Relaxed point defects in Cu3TaTe4 (P-43m)

Each is one defect in a periodic cell, named by the atoms that it adds and removes. Nearby atoms may have rearranged, and its site needn't be the most stable one. Unless it was free, the lattice is the bulk crystal's, which may come from another functional.

Te in place of one Ta atom (Cu18Ta5Te25, charge -1), relaxed in r2SCAN+rVV10:
48
Lattice="-5.9022 -5.9022 5.9022 -5.9022 5.9022 5.9022 -5.9022 0 -11.8043" pbc="T T T"
Cu -5.922 -0.029 -8.954
Te -7.421 1.504 -7.464
Cu -8.863 0.001 -5.917
Ta -5.912 -0.012 -5.912
Te -7.438 -1.531 -4.369
Te -10.288 1.537 -4.394
Te -10.124 -4.232 -4.226
Cu -11.814 0.002 -2.967
Cu -5.902 0.005 -2.957
Te -10.285 4.378 -1.554
Te -7.438 -4.374 -1.531
Te -10.277 -1.524 -1.541
Te -4.374 -1.531 -1.539
Te -13.354 1.503 -1.518
Te -7.442 1.535 -1.546
Cu -11.816 -2.952 -0.016
Cu -5.9 -2.955 0.002
Cu -14.838 -0.027 -0.005
Ta -11.812 -0.008 0.004
Cu -8.859 0.01 -0.01
Ta -5.918 -0.01 -0.012
Cu -2.877 -0.026 -0.018
Cu -5.905 2.948 0
Cu -11.807 2.951 -0.012
Cu -8.859 5.891 -0.004
Te -10.28 -4.372 1.513
Te -13.349 -1.534 1.524
Te -7.446 -1.529 1.527
Te -10.274 1.535 1.527
Te -4.358 1.5 1.499
Te -7.442 4.362 1.542
Cu -11.814 0.005 2.94
Cu -5.906 0.006 2.948
Te -7.607 -4.222 4.208
Te -4.209 4.172 4.205
Te -10.283 -1.526 4.357
Te -4.398 -1.55 4.377
Te -7.428 1.544 4.377
Cu -5.91 -3.046 5.896
Ta -11.819 -0.015 5.906
Cu -8.856 0.004 5.9
Ta -5.915 -0.012 5.899
Cu -5.906 3.034 5.898
Te -5.912 5.873 5.889
Te -7.429 -1.556 7.414
Te -10.299 1.499 7.449
Te -7.62 4.17 7.578
Cu -11.815 -0.026 8.929

Te in place of one Ta atom (Cu18Ta5Te25, charge -3), relaxed in r2SCAN+rVV10:
48
Lattice="-5.9022 -5.9022 5.9022 -5.9022 5.9022 5.9022 -5.9022 0 -11.8043" pbc="T T T"
Cu -5.892 -0.018 -8.894
Te -10.043 4.017 -7.55
Te -7.419 1.472 -7.442
Cu -8.865 -0.007 -5.885
Ta -5.915 -0.013 -5.869
Cu -2.982 -0.035 -5.854
Cu -11.806 2.999 -5.89
Te -10.312 1.515 -4.37
Te -7.445 -1.538 -4.338
Te -10.116 -4.233 -4.108
Cu -11.817 -0.025 -2.945
Cu -5.92 -0.008 -2.923
Te -7.485 -4.389 -1.499
Te -10.304 -1.547 -1.501
Te -4.382 -1.514 -1.499
Te -13.324 1.517 -1.526
Te -7.474 1.54 -1.534
Te -10.296 4.377 -1.523
Cu -11.847 -2.976 0.025
Cu -5.931 -2.95 -0.011
Cu -14.703 -0.018 0.028
Ta -11.828 -0.013 0.037
Cu -8.88 0.001 0.014
Ta -5.952 -0.005 0.007
Cu -2.933 -0.007 0.017
Cu -11.806 2.948 0.017
Cu -5.936 2.942 0.027
Te -7.468 -1.541 1.544
Te -4.394 1.489 1.522
Te -10.29 -4.367 1.559
Te -13.357 -1.556 1.573
Te -10.292 1.525 1.567
Te -7.454 4.359 1.579
Cu -11.844 -0.004 2.974
Cu -5.924 -0.008 2.963
Te -7.769 -4.181 4.235
Te -10.306 -1.534 4.379
Te -4.36 -1.538 4.354
Te -7.423 1.535 4.398
Cu -5.915 -2.913 5.9
Ta -11.83 -0.005 5.926
Cu -8.853 -0.005 5.889
Ta -5.907 -0.036 5.904
Te -7.458 -1.551 7.442
Te -10.244 1.554 7.387
Te -7.475 4.327 7.476
Cu -11.721 -0.014 8.731
Te -11.296 0.501 11.207

Te in place of one Ta atom (Cu18Ta5Te25, charge -5), loosely relaxed in r2SCAN+rVV10:
48
Lattice="-5.9022 -5.9022 5.9022 -5.9022 5.9022 5.9022 -5.9022 0 -11.8043" pbc="T T T"
Cu -6.273 -0.553 -8.654
Te -7.33 1.515 -7.551
Cu -8.858 0.129 -5.968
Ta -5.88 0.012 -5.906
Te -10.317 1.663 -4.44
Te -7.478 -1.403 -4.341
Te -10.102 -3.539 -4.186
Cu -11.833 0.135 -2.958
Cu -5.868 0.076 -2.972
Te -7.485 -4.422 -1.585
Te -4.414 -1.528 -1.567
Te -10.231 -1.396 -1.564
Te -7.454 1.578 -1.572
Te -13.443 1.492 -1.436
Te -10.306 4.247 -1.432
Cu -14.564 -0.557 -0.341
Cu -11.675 -2.96 -0.095
Cu -2.88 -0.058 -0.059
Cu -5.968 -2.973 -0.048
Ta -11.802 0.012 0.038
Ta -5.941 -0.009 -0.048
Cu -8.864 0.1 0.033
Cu -5.901 2.94 -0.016
Cu -8.847 5.834 -0.009
Cu -11.909 2.948 0.116
Te -16.748 -0.129 0.975
Te -4.348 1.473 1.433
Te -10.176 -4.367 1.498
Te -13.222 -1.657 1.516
Te -7.467 -1.526 1.519
Te -7.436 4.335 1.532
Te -10.306 1.566 1.609
Cu -5.964 0.075 2.893
Cu -11.797 -0.049 2.957
Te -4.354 4.051 3.991
Te -4.424 -1.403 4.315
Te -7.494 1.595 4.315
Te -7.426 -4.351 4.371
Te -10.239 -1.545 4.382
Cu -5.979 -2.81 5.833
Cu -5.981 3.154 5.811
Ta -11.845 -0.028 5.893
Cu -8.903 0.094 5.875
Ta -5.94 0.108 5.877
Te -7.482 -1.404 7.407
Te -10.382 1.513 7.44
Te -7.812 4.04 7.43
Cu -11.844 -0.045 8.919

Te in place of one Ta atom (Cu18Ta5Te25, charge -2, atomic moments summing to 0.7 μB), loosely relaxed in r2SCAN+rVV10:
48
Lattice="-5.9022 -5.9022 5.9022 -5.9022 5.9022 5.9022 -5.9022 0 -11.8043" pbc="T T T"
Cu -5.894 -0.025 -8.92
Te -10.06 4.09 -7.611
Te -7.41 1.494 -7.453
Cu -8.86 0 -5.904
Ta -5.906 -0.003 -5.883
Cu -2.965 -0.015 -5.866
Te -7.436 -1.529 -4.353
Te -10.297 1.539 -4.391
Te -10.101 -4.224 -4.182
Cu -11.81 0.001 -2.96
Cu -5.902 0 -2.934
Te -7.457 -4.37 -1.502
Te -10.285 -1.525 -1.522
Te -4.358 -1.508 -1.507
Te -13.343 1.521 -1.533
Te -7.45 1.548 -1.537
Te -10.278 4.383 -1.531
Cu -11.823 -2.955 0.007
Cu -5.899 -2.944 0.005
Cu -14.801 -0.018 -0.02
Ta -11.823 -0.002 0.015
Cu -8.864 0.015 0.001
Ta -5.922 0.007 0
Cu -2.861 0.019 -0.006
Cu -11.803 2.954 -0.002
Cu -5.915 2.956 0.018
Te -10.281 -4.357 1.547
Te -13.363 -1.536 1.54
Te -7.451 -1.523 1.531
Te -10.285 1.532 1.549
Te -4.364 1.506 1.512
Te -7.449 4.36 1.573
Cu -11.837 0.007 2.958
Cu -5.911 0.005 2.957
Te -7.674 -4.161 4.192
Te -10.298 -1.514 4.371
Te -4.376 -1.548 4.364
Te -7.422 1.545 4.394
Cu -5.897 -3.022 5.892
Ta -11.825 -0.003 5.933
Cu -8.855 0.006 5.908
Ta -5.902 -0.022 5.896
Cu -5.903 3.042 5.903
Te -7.423 -1.558 7.42
Te -10.276 1.52 7.449
Te -7.565 4.241 7.558
Cu -11.784 -0.012 8.89
Te -11.628 0.153 11.559

Te in place of one Ta atom (Cu18Ta5Te25, charge -4, atomic moments summing to 0.6 μB), loosely relaxed in r2SCAN+rVV10:
48
Lattice="-5.9022 -5.9022 5.9022 -5.9022 5.9022 5.9022 -5.9022 0 -11.8043" pbc="T T T"
Cu -6.261 -0.532 -8.645
Te -7.358 1.511 -7.526
Cu -8.867 0.105 -5.95
Ta -5.887 0.017 -5.898
Te -10.31 1.644 -4.43
Te -7.476 -1.425 -4.346
Te -10.116 -3.623 -4.18
Cu -11.821 0.112 -2.966
Cu -5.877 0.061 -2.968
Te -7.475 -4.406 -1.579
Te -4.406 -1.52 -1.565
Te -10.241 -1.421 -1.565
Te -7.452 1.571 -1.565
Te -13.426 1.487 -1.459
Te -10.292 4.267 -1.433
Cu -14.556 -0.535 -0.324
Cu -11.696 -2.956 -0.084
Cu -2.884 -0.047 -0.061
Cu -5.959 -2.956 -0.048
Ta -11.799 0.013 0.03
Ta -5.941 -0.005 -0.04
Cu -8.866 0.08 0.024
Cu -5.906 2.952 -0.014
Cu -8.847 5.86 -0.007
Cu -11.906 2.948 0.095
Te -16.827 -0.182 0.885
Te -4.352 1.483 1.437
Te -10.197 -4.365 1.507
Te -13.225 -1.636 1.532
Te -7.468 -1.524 1.52
Te -7.435 4.36 1.533
Te -10.297 1.568 1.587
Cu -5.957 0.07 2.893
Cu -11.789 -0.025 2.955
Te -4.362 4.1 4.04
Te -4.422 -1.415 4.318
Te -7.49 1.583 4.311
Te -7.436 -4.341 4.361
Te -10.245 -1.53 4.381
Cu -5.966 -2.832 5.838
Cu -5.98 3.096 5.817
Ta -11.836 -0.013 5.889
Cu -8.897 0.098 5.881
Ta -5.939 0.093 5.874
Te -7.476 -1.414 7.403
Te -10.369 1.534 7.436
Te -7.767 4.079 7.435
Cu -11.837 -0.016 8.901

Cu in place of one Te atom (Cu19Ta6Te23, charge +1), relaxed in r2SCAN+rVV10:
48
Lattice="-5.9022 -5.9022 5.9022 -5.9022 5.9022 5.9022 -5.9022 0 -11.8043" pbc="T T T"
Cu -5.889 0.026 -8.862
Te -7.428 1.541 -7.46
Te -10.276 -1.565 -7.381
Ta -11.799 -5.879 -5.871
Ta -11.798 -0.001 -5.864
Cu -8.851 0.013 -5.899
Ta -5.907 0.027 -5.894
Cu -11.795 2.96 -5.872
Cu -11.778 -2.982 -5.842
Cu -10.332 -4.435 -4.418
Te -7.437 -1.523 -4.366
Te -13.321 -1.557 -4.344
Te -10.261 1.537 -4.345
Cu -11.809 0.008 -2.926
Cu -5.907 0.008 -2.941
Te -10.26 4.429 -1.558
Te -7.45 -4.344 -1.541
Te -10.286 -1.53 -1.518
Te -4.368 -1.512 -1.525
Te -13.364 1.548 -1.513
Te -7.437 1.539 -1.523
Cu -8.863 -5.857 0.012
Cu -11.852 -2.908 0.025
Cu -5.908 -2.937 0.002
Cu -14.775 0.036 0.015
Ta -11.815 0.024 0.019
Cu -8.854 0.005 0.004
Ta -5.908 0.007 0.019
Cu -2.96 0.015 0.014
Cu -11.792 2.978 -0.009
Cu -5.901 2.965 0.011
Te -10.298 -4.334 1.545
Te -1.534 -1.513 1.532
Te -10.262 1.551 1.531
Te -7.451 4.395 1.537
Te -13.393 -1.47 1.564
Te -7.438 -1.524 1.554
Te -4.369 1.534 1.559
Cu -11.801 0.029 2.961
Cu -5.897 -0.005 2.98
Te -7.428 -4.378 4.393
Te -10.271 -1.507 4.377
Te -7.418 1.535 4.403
Te -4.397 4.394 4.387
Ta -11.82 0.019 5.906
Cu -8.849 0.004 5.923
Te -10.269 1.538 7.442
Cu -11.808 0.012 8.852

Cu in place of one Te atom (Cu19Ta6Te23, charge -1, atomic moments summing to 1.2 μB), relaxed in r2SCAN+rVV10:
48
Lattice="-5.9022 -5.9022 5.9022 -5.9022 5.9022 5.9022 -5.9022 0 -11.8043" pbc="T T T"
Te -7.449 -1.524 -10.252
Cu -5.844 0.077 -8.914
Te -7.407 1.536 -7.453
Te -10.285 -1.554 -7.387
Ta -11.812 -0.001 -5.884
Cu -8.855 0.02 -5.908
Ta -5.92 0.006 -5.895
Ta -11.721 -5.803 -5.794
Cu -11.736 -3.026 -5.813
Cu -10.296 -4.378 -4.363
Te -13.311 -1.555 -4.36
Te -7.457 -1.538 -4.365
Te -10.277 1.541 -4.366
Cu -11.819 0.019 -2.936
Cu -5.914 -0.002 -2.944
Te -10.283 4.429 -1.562
Te -7.456 -4.356 -1.543
Te -16.166 -1.519 -1.521
Te -10.288 -1.539 -1.535
Te -4.37 -1.51 -1.522
Te -13.368 1.537 -1.495
Te -7.443 1.536 -1.528
Cu -8.862 -5.889 0.006
Cu -11.84 -2.922 0.034
Cu -5.909 -2.941 -0.002
Ta -11.82 0.007 0.006
Cu -8.861 -0.002 0.001
Ta -5.912 0.004 0.013
Cu -2.934 0.009 0.007
Cu -11.794 2.973 -0.013
Cu -5.902 2.962 0.004
Cu -14.841 0.095 0.077
Te -10.285 -4.363 1.543
Te -13.393 -1.467 1.548
Te -7.439 -1.526 1.549
Te -10.269 1.543 1.531
Te -4.374 1.528 1.543
Te -7.436 4.389 1.54
Cu -11.806 0.011 2.955
Cu -5.9 0.002 2.976
Te -7.442 -4.356 4.379
Te -10.272 -1.513 4.376
Te -7.436 1.538 4.387
Ta -11.821 0.014 5.904
Cu -8.85 0.005 5.924
Cu -5.913 2.99 5.908
Te -10.285 1.527 7.443
Cu -11.813 0 8.892

Cu in place of one Te atom (Cu19Ta6Te23, charge -3), relaxed in r2SCAN+rVV10:
48
Lattice="-5.9022 -5.9022 5.9022 -5.9022 5.9022 5.9022 -5.9022 0 -11.8043" pbc="T T T"
Te -7.447 -1.521 -10.219
Cu -5.803 0.142 -8.954
Te -7.388 1.535 -7.454
Te -10.296 -1.542 -7.366
Cu -8.859 0.045 -5.901
Ta -5.937 -0.014 -5.875
Cu -2.964 0.003 -5.878
Ta -11.67 -5.747 -5.751
Cu -11.731 -3.046 -5.791
Cu -10.27 -4.315 -4.367
Te -7.499 -1.574 -4.375
Te -13.301 -1.538 -4.361
Te -10.28 1.563 -4.364
Cu -5.934 -0.053 -2.945
Cu -11.821 0.045 -2.935
Te -7.467 -4.368 -1.551
Te -10.289 -1.561 -1.565
Te -10.291 4.461 -1.577
Te -16.156 -1.532 -1.523
Te -4.362 -1.521 -1.51
Te -13.383 1.532 -1.472
Te -7.442 1.519 -1.534
Cu -5.916 -2.957 -0.007
Cu -11.836 -2.933 0.043
Ta -11.803 -0.008 -0.011
Cu -8.86 -0.04 -0.002
Ta -5.917 -0.01 0.015
Cu -2.91 -0.009 0.012
Cu -11.783 2.976 -0.026
Cu -5.903 2.956 -0.007
Cu -14.873 0.122 0.112
Te -13.388 -1.452 1.54
Te -10.254 1.547 1.515
Te -4.37 1.523 1.531
Te -7.423 4.382 1.545
Te -10.293 -4.381 1.565
Te -7.434 -1.545 1.558
Cu -11.792 0.01 2.94
Cu -5.898 0.006 2.974
Te -7.462 -4.364 4.363
Te -10.27 -1.523 4.362
Te -7.462 1.54 4.361
Ta -11.819 0.009 5.896
Cu -8.853 0.001 5.919
Ta -5.922 0.031 5.915
Cu -5.947 3.013 5.895
Te -10.289 1.521 7.448
Cu -11.814 -0.012 8.909

Cu in place of one Te atom (Cu19Ta6Te23, charge -2, atomic moments summing to 0.6 μB), relaxed in r2SCAN+rVV10:
48
Lattice="-5.9022 -5.9022 5.9022 -5.9022 5.9022 5.9022 -5.9022 0 -11.8043" pbc="T T T"
Te -7.459 -1.559 -10.224
Cu -5.872 0.169 -8.955
Te -10.279 -1.544 -7.394
Te -7.416 1.548 -7.437
Te -10.258 4.343 -7.426
Ta -11.815 -0.005 -5.888
Cu -8.86 0.024 -5.901
Ta -5.945 0.002 -5.877
Cu -2.971 0.019 -5.887
Cu -11.697 -3.03 -5.793
Ta -11.669 -5.819 -5.737
Cu -10.257 -4.367 -4.356
Te -13.31 -1.555 -4.358
Te -7.481 -1.576 -4.375
Te -10.284 1.537 -4.367
Cu -11.809 0.012 -2.941
Cu -5.937 -0.041 -2.94
Te -10.303 4.495 -1.6
Te -7.458 -4.356 -1.54
Te -10.285 -1.565 -1.543
Te -4.359 -1.513 -1.511
Te -7.445 1.526 -1.529
Te -13.345 1.551 -1.514
Cu -5.903 -2.948 0.001
Ta -11.807 0.009 -0.017
Cu -8.861 -0.022 0
Ta -5.912 -0.002 0.016
Cu -2.906 -0.01 0.028
Cu -14.869 0.174 0.021
Cu -11.766 2.989 -0.039
Cu -5.905 2.956 0.005
Cu -11.857 -2.912 0.054
Te -13.422 -1.41 1.518
Te -10.262 1.548 1.52
Te -4.368 1.522 1.538
Te -7.438 4.391 1.543
Te -10.305 -4.368 1.565
Te -7.436 -1.54 1.553
Cu -11.807 0.014 2.945
Cu -5.9 0.002 2.973
Te -7.405 -4.368 4.419
Te -10.278 -1.519 4.371
Te -7.452 1.522 4.375
Ta -11.823 0.011 5.905
Cu -8.854 -0.002 5.928
Cu -5.942 2.987 5.897
Te -10.289 1.515 7.454
Cu -11.803 -0.019 8.91

Cu in place of one Ta atom (Cu19Ta5Te24, charge -4), relaxed in r2SCAN+rVV10:
48
Lattice="-5.9022 -5.9022 5.9022 -5.9022 5.9022 5.9022 -5.9022 0 -11.8043" pbc="T T T"
Cu -5.909 -0.012 -9.001
Te -7.411 1.499 -7.465
Cu -8.864 0.012 -5.912
Ta -5.907 -0.003 -5.914
Cu -11.795 5.893 -5.89
Te -7.449 -1.529 -4.376
Te -10.306 1.57 -4.413
Te -10.22 -4.303 -4.307
Cu -11.808 0.01 -2.964
Cu -5.898 -0.015 -2.953
Te -16.086 -1.591 -1.612
Te -7.439 1.548 -1.556
Te -10.298 4.387 -1.565
Te -7.448 -4.383 -1.532
Te -10.278 -1.518 -1.54
Te -4.342 -1.506 -1.508
Te -13.352 1.496 -1.51
Cu -11.811 -2.954 0
Cu -5.894 -2.953 -0.005
Cu -14.893 0.004 0.005
Ta -11.815 0.003 0.017
Cu -8.855 0.019 -0.005
Ta -5.911 0.001 -0.011
Cu -2.805 0.004 -0.008
Cu -11.804 2.951 -0.011
Cu -5.903 2.95 0.009
Cu -8.852 5.858 0.001
Te -10.256 -4.383 1.529
Te -13.364 -1.518 1.51
Te -7.439 -1.526 1.537
Te -10.267 1.547 1.548
Te -4.353 1.492 1.5
Te -1.628 -1.604 1.608
Te -7.415 4.375 1.563
Cu -11.809 -0.016 2.951
Cu -5.903 0.01 2.957
Te -7.485 -4.308 4.3
Te -10.262 -1.523 4.376
Te -4.392 -1.549 4.383
Te -7.394 1.576 4.403
Cu -5.906 -3.056 5.9
Ta -11.809 -0.001 5.924
Cu -8.841 0.017 5.902
Ta -5.909 -0.013 5.904
Cu -5.901 3.169 5.9
Te -7.422 -1.553 7.42
Te -10.286 1.503 7.454
Cu -11.797 -0.009 8.975

Cu in place of one Ta atom (Cu19Ta5Te24, charge -3, atomic moments summing to 0.7 μB), relaxed in r2SCAN+rVV10:
48
Lattice="-5.9022 -5.9022 5.9022 -5.9022 5.9022 5.9022 -5.9022 0 -11.8043" pbc="T T T"
Cu -5.918 -0.002 -8.916
Te -7.43 1.517 -7.445
Cu -8.864 0.006 -5.908
Ta -5.915 0.004 -5.907
Cu -11.801 3.12 -5.903
Cu -11.784 5.865 -5.899
Te -7.448 -1.538 -4.374
Te -10.302 1.568 -4.408
Te -10.24 -4.358 -4.325
Cu -11.805 0.005 -2.966
Cu -5.906 -0.013 -2.953
Te -16.107 -1.546 -1.59
Te -7.438 -4.376 -1.539
Te -10.274 -1.528 -1.539
Te -4.367 -1.518 -1.523
Te -13.335 1.515 -1.532
Te -7.44 1.538 -1.549
Te -10.287 4.394 -1.547
Cu -11.807 -2.951 0.002
Cu -5.898 -2.952 0
Cu -14.806 0.014 -0.003
Ta -11.806 0.004 0.005
Cu -8.854 0.009 -0.002
Ta -5.915 -0.001 -0.001
Cu -2.924 0.013 -0.002
Cu -11.802 2.955 -0.009
Cu -5.905 2.955 0
Cu -8.853 5.892 -0.001
Te -10.265 -4.378 1.537
Te -13.349 -1.517 1.516
Te -7.439 -1.534 1.543
Te -10.264 1.54 1.541
Te -4.379 1.519 1.523
Te -7.426 4.382 1.541
Te -1.595 -1.526 1.561
Cu -11.803 -0.01 2.948
Cu -5.903 0.006 2.962
Te -7.457 -4.383 4.343
Te -4.391 -1.558 4.385
Te -10.261 -1.527 4.371
Te -7.402 1.569 4.4
Cu -5.901 -3.053 5.9
Ta -11.802 0.004 5.913
Cu -8.841 0.009 5.905
Ta -5.908 -0.015 5.904
Te -7.416 -1.561 7.417
Te -10.27 1.515 7.444
Cu -11.792 -0.003 8.897

Ta in place of one Te atom (Cu18Ta7Te23, charge +1, atomic moments summing to 1.5 μB), loosely relaxed in r2SCAN+rVV10:
48
Lattice="-5.9022 -5.9022 5.9022 -5.9022 5.9022 5.9022 -5.9022 0 -11.8043" pbc="T T T"
Cu -5.848 0.089 -8.919
Te -7.425 1.522 -7.458
Te -10.265 -1.568 -7.421
Cu -11.793 -2.973 -5.904
Ta -11.796 -0.012 -5.895
Cu -8.855 -0.015 -5.903
Ta -5.925 -0.023 -5.907
Ta -11.711 -5.798 -5.79
Te -13.314 -1.576 -4.364
Te -7.448 -1.6 -4.397
Te -10.264 1.529 -4.378
Ta -10.297 -4.113 -4.219
Cu -5.924 -0.053 -2.954
Cu -11.803 -0.008 -2.961
Te -7.45 -4.371 -1.573
Te -10.275 -1.603 -1.584
Te -10.265 4.43 -1.592
Te -16.14 -1.5 -1.492
Te -4.358 -1.545 -1.54
Te -13.354 1.522 -1.519
Te -7.432 1.506 -1.546
Cu -8.859 -5.895 -0.005
Cu -5.896 -2.965 -0.016
Cu -11.839 -2.946 0.02
Cu -8.835 -0.064 -0.045
Ta -11.795 -0.032 -0.043
Ta -5.901 -0.025 -0.002
Cu -2.952 -0.002 0.003
Cu -11.764 2.942 -0.049
Cu -5.903 2.944 -0.006
Cu -14.898 0.23 0.159
Te -10.31 -4.398 1.536
Te -7.431 -1.565 1.536
Te -13.392 -1.448 1.512
Te -10.236 1.493 1.472
Te -4.371 1.512 1.538
Te -7.444 4.369 1.525
Cu -11.79 0.011 2.928
Cu -5.908 -0.018 2.949
Te -10.272 -1.54 4.347
Te -7.422 -4.428 4.353
Te -7.414 1.521 4.382
Ta -11.822 -0.014 5.877
Cu -8.846 -0.027 5.881
Cu -5.888 2.971 5.889
Te -10.264 1.49 7.414
Te -7.426 4.363 7.415
Cu -11.781 -0.042 8.848

Ta in place of one Te atom (Cu18Ta7Te23, charge -1), loosely relaxed in r2SCAN+rVV10:
48
Lattice="-5.9022 -5.9022 5.9022 -5.9022 5.9022 5.9022 -5.9022 0 -11.8043" pbc="T T T"
Te -7.428 -1.515 -10.247
Cu -5.83 0.091 -8.904
Te -10.274 -1.539 -7.387
Te -7.398 1.519 -7.43
Cu -8.851 0.006 -5.883
Ta -5.936 -0.031 -5.87
Cu -11.798 3.017 -5.899
Cu -11.737 -2.982 -5.824
Ta -11.631 -5.704 -5.71
Te -7.469 -1.601 -4.358
Te -13.308 -1.539 -4.363
Te -10.276 1.554 -4.371
Ta -10.197 -4.217 -4.246
Cu -5.927 -0.056 -2.932
Cu -11.798 0.009 -2.945
Te -7.451 -4.357 -1.554
Te -10.26 -1.591 -1.572
Te -10.273 4.441 -1.555
Te -16.146 -1.495 -1.51
Te -4.34 -1.519 -1.511
Te -13.337 1.521 -1.486
Te -7.431 1.515 -1.529
Cu -8.852 -5.894 0.015
Cu -11.814 -2.949 0.031
Cu -5.894 -2.948 -0.006
Cu -8.827 -0.06 -0.018
Ta -11.773 -0.033 -0.028
Ta -5.891 -0.008 0.019
Cu -2.908 0.023 0.009
Cu -11.771 2.952 -0.018
Cu -5.898 2.952 0.011
Cu -14.826 0.131 0.105
Te -13.36 -1.458 1.527
Te -10.233 1.507 1.499
Te -4.359 1.527 1.546
Te -7.421 4.389 1.549
Te -10.297 -4.402 1.565
Te -7.416 -1.547 1.561
Cu -11.788 0.017 2.949
Cu -5.899 0.012 2.971
Te -7.418 -4.335 4.386
Te -10.266 -1.519 4.378
Te -7.423 1.565 4.386
Ta -11.817 0.008 5.901
Cu -8.849 0.012 5.906
Ta -5.911 0.016 5.91
Te -10.278 1.52 7.437
Cu -11.803 0.008 8.891

Ta in place of one Te atom (Cu18Ta7Te23, charge -3, atomic moments summing to 1.2 μB), relaxed in r2SCAN+rVV10:
48
Lattice="-5.9022 -5.9022 5.9022 -5.9022 5.9022 5.9022 -5.9022 0 -11.8043" pbc="T T T"
Te -7.396 -1.477 -10.22
Cu -5.744 0.112 -8.862
Te -10.276 -1.534 -7.417
Te -7.389 1.511 -7.439
Ta -5.952 -0.062 -5.872
Cu -8.856 0.01 -5.893
Cu -2.953 -0.005 -5.876
Cu -11.798 3.045 -5.904
Cu -11.738 -2.945 -5.813
Ta -11.563 -5.629 -5.645
Te -7.52 -1.635 -4.356
Te -13.334 -1.532 -4.358
Te -10.277 1.561 -4.379
Te -4.404 1.483 -4.341
Ta -10.134 -4.129 -4.198
Cu -11.793 0.009 -2.955
Cu -5.953 -0.07 -2.944
Te -7.509 -4.368 -1.591
Te -10.256 -1.635 -1.613
Te -16.117 -1.456 -1.485
Te -4.348 -1.518 -1.52
Te -13.339 1.524 -1.502
Te -7.447 1.505 -1.532
Te -10.262 4.39 -1.526
Ta -11.787 -0.06 -0.051
Cu -11.807 -2.955 0.023
Cu -5.922 -2.955 -0.047
Cu -8.847 -0.089 -0.038
Ta -5.898 -0.013 0.024
Cu -2.897 0.016 0.013
Cu -11.787 2.941 0.004
Cu -5.903 2.947 0.009
Cu -14.772 0.163 0.163
Te -7.431 -1.565 1.548
Te -13.354 -1.499 1.54
Te -10.241 1.479 1.495
Te -4.361 1.527 1.538
Te -7.41 4.384 1.559
Cu -11.799 0.004 2.95
Cu -5.907 0.01 2.958
Te -7.41 -4.334 4.398
Te -10.268 -1.525 4.382
Te -7.427 1.577 4.37
Ta -11.84 0.017 5.873
Cu -8.85 0.025 5.901
Ta -5.914 0.016 5.905
Te -10.3 1.537 7.414
Cu -11.794 0.012 8.902

Ta in place of one Te atom (Cu18Ta7Te23, charge +2, atomic moments summing to 2.2 μB), relaxed in r2SCAN+rVV10:
48
Lattice="-5.9022 -5.9022 5.9022 -5.9022 5.9022 5.9022 -5.9022 0 -11.8043" pbc="T T T"
Cu -5.796 0.113 -8.932
Te -7.435 1.506 -7.478
Te -10.272 -1.588 -7.404
Ta -11.795 -0.018 -5.888
Cu -8.855 -0.028 -5.911
Ta -5.928 -0.017 -5.904
Cu -11.792 2.952 -5.878
Ta -11.728 -5.816 -5.826
Cu -11.743 -3.014 -5.829
Te -13.323 -1.578 -4.373
Te -7.445 -1.595 -4.385
Te -10.25 1.518 -4.371
Ta -10.145 -4.217 -4.283
Cu -11.792 -0.029 -2.968
Cu -5.922 -0.034 -2.945
Te -7.463 -4.356 -1.575
Te -10.277 -1.591 -1.566
Te -13.348 1.521 -1.553
Te -10.258 4.432 -1.583
Te -4.357 -1.535 -1.536
Te -7.441 1.509 -1.533
Cu -8.873 -5.864 0.002
Cu -11.859 -2.943 -0.01
Cu -5.905 -2.948 -0.013
Cu -8.846 -0.051 -0.023
Ta -11.802 -0.021 -0.031
Ta -5.912 -0.025 0.008
Cu -2.961 0.009 0.006
Cu -11.781 2.944 -0.048
Cu -5.906 2.953 -0.001
Cu -14.801 0.118 0.056
Te -10.33 -4.369 1.533
Te -7.447 -1.567 1.544
Te -13.392 -1.475 1.528
Te -1.517 -1.505 1.518
Te -10.252 1.507 1.482
Te -4.383 1.512 1.548
Te -7.455 4.387 1.523
Cu -11.802 0.017 2.932
Cu -5.917 -0.033 2.958
Te -7.432 -4.398 4.372
Te -10.279 -1.528 4.351
Te -7.414 1.522 4.39
Ta -11.829 -0.001 5.874
Cu -8.857 -0.015 5.89
Te -10.273 1.512 7.412
Cu -11.807 0.004 8.834
Te -10.297 -1.502 10.286

Ta in place of one Te atom (Cu18Ta7Te23, charge -2, atomic moments summing to 0.7 μB), relaxed in r2SCAN+rVV10:
48
Lattice="-5.9022 -5.9022 5.9022 -5.9022 5.9022 5.9022 -5.9022 0 -11.8043" pbc="T T T"
Te -7.425 -1.511 -10.237
Cu -5.8 0.073 -8.878
Te -10.272 -1.522 -7.421
Te -7.387 1.511 -7.446
Cu -11.73 -2.965 -5.851
Ta -5.941 -0.056 -5.874
Cu -8.85 0.012 -5.9
Cu -2.95 -0.002 -5.883
Cu -11.798 3.035 -5.905
Ta -11.599 -5.658 -5.669
Te -7.503 -1.611 -4.354
Te -13.301 -1.542 -4.372
Te -10.276 1.552 -4.385
Te -4.402 1.486 -4.339
Ta -10.187 -4.172 -4.209
Cu -11.801 0.012 -2.952
Cu -5.936 -0.069 -2.937
Te -7.478 -4.362 -1.567
Te -10.263 -1.592 -1.577
Te -16.121 -1.474 -1.497
Te -4.341 -1.516 -1.508
Te -13.33 1.522 -1.491
Te -7.436 1.513 -1.534
Te -10.268 4.404 -1.533
Cu -11.812 -2.958 0.027
Cu -5.905 -2.951 -0.021
Cu -8.832 -0.061 -0.019
Ta -11.783 -0.045 -0.023
Ta -5.895 -0.007 0.014
Cu -2.898 0.021 0.01
Cu -11.778 2.944 0.015
Cu -5.898 2.953 0.005
Cu -14.796 0.153 0.136
Te -13.363 -1.48 1.534
Te -10.238 1.491 1.511
Te -4.363 1.525 1.537
Te -7.42 -1.551 1.553
Te -7.409 4.39 1.551
Cu -11.801 0.004 2.953
Cu -5.907 0.02 2.961
Te -7.424 -4.331 4.38
Te -10.268 -1.517 4.379
Te -7.428 1.57 4.381
Ta -11.829 0.015 5.892
Cu -8.849 0.015 5.906
Ta -5.911 0.016 5.894
Te -10.284 1.526 7.428
Cu -11.797 0.01 8.902
